Relaxed point defects in FeCoTiAl (F-43m)

Each is one defect in a periodic cell, named by the atoms that it adds and removes. Nearby atoms may have rearranged, and its site needn't be the most stable one. Unless it was free, the lattice is the bulk crystal's, which may come from another functional.

One Fe vacancy (Al16Co16Fe15Ti16), relaxed in r2SCAN:
63
Lattice="5.7612 5.7612 -5.7612 -5.7612 5.7612 -5.7612 -5.7612 5.7612 5.7612" pbc="T T T"
Fe -1.431 10.092 -10.08
Al -0.003 8.643 -8.639
Al -2.879 11.519 -8.639
Fe -1.45 7.2 -7.192
Co 1.44 7.202 -7.202
Fe -4.323 10.073 -7.192
Co -1.425 10.097 -7.217
Ti 2.88 5.764 -5.758
Al -2.881 8.642 -5.761
Ti 0.001 8.639 -5.758
Ti -2.884 11.523 -5.758
Al -0.003 11.519 -5.763
Ti -5.758 14.402 -5.758
Ti -2.924 5.805 -5.718
Ti -5.718 8.598 -5.718
Fe -1.45 4.331 -4.323
Co 1.44 4.321 -4.321
Co -1.412 7.202 -4.321
Fe 1.44 7.202 -4.321
Co 4.292 7.202 -4.321
Fe -7.192 10.073 -4.323
Co -4.321 10.111 -4.321
Fe -1.45 10.073 -4.319
Fe -4.321 12.963 -4.321
Co -4.321 15.815 -4.321
Al -0.003 2.884 -2.879
Ti -5.718 5.805 -2.924
Al -2.881 5.761 -2.881
Ti 0.001 5.764 -2.884
Al -5.761 8.642 -2.881
Ti -2.924 8.598 -2.924
Al -0.002 8.645 -2.878
Ti 2.88 8.639 -2.884
Al -8.639 11.519 -2.879
Ti -5.758 11.523 -2.884
Al -2.878 11.521 -2.878
Ti -2.884 14.402 -2.884
Co -1.455 10.067 -1.455
Fe -1.431 1.442 -1.431
Fe -4.323 4.331 -1.45
Co -1.425 4.306 -1.425
Fe -7.192 7.2 -1.45
Co -4.321 7.202 -1.412
Fe -1.45 7.203 -1.45
Co 1.44 7.202 -1.44
Fe -10.08 10.092 -1.431
Co -7.217 10.097 -1.425
Fe -4.319 10.073 -1.45
Al 0 0 0
Al -2.879 2.884 -0.003
Ti -2.884 5.764 0.001
Al -0.003 5.76 -0.003
Al -8.639 8.643 -0.003
Ti -5.758 8.639 0.001
Al -2.878 8.645 -0.002
Al -5.763 11.519 -0.003
Co -4.321 4.321 1.44
Co -7.202 7.202 1.44
Fe -4.321 7.202 1.44
Co -1.44 7.202 1.44
Ti -5.758 5.764 2.88
Ti -2.884 8.639 2.88
Co -4.321 7.202 4.292
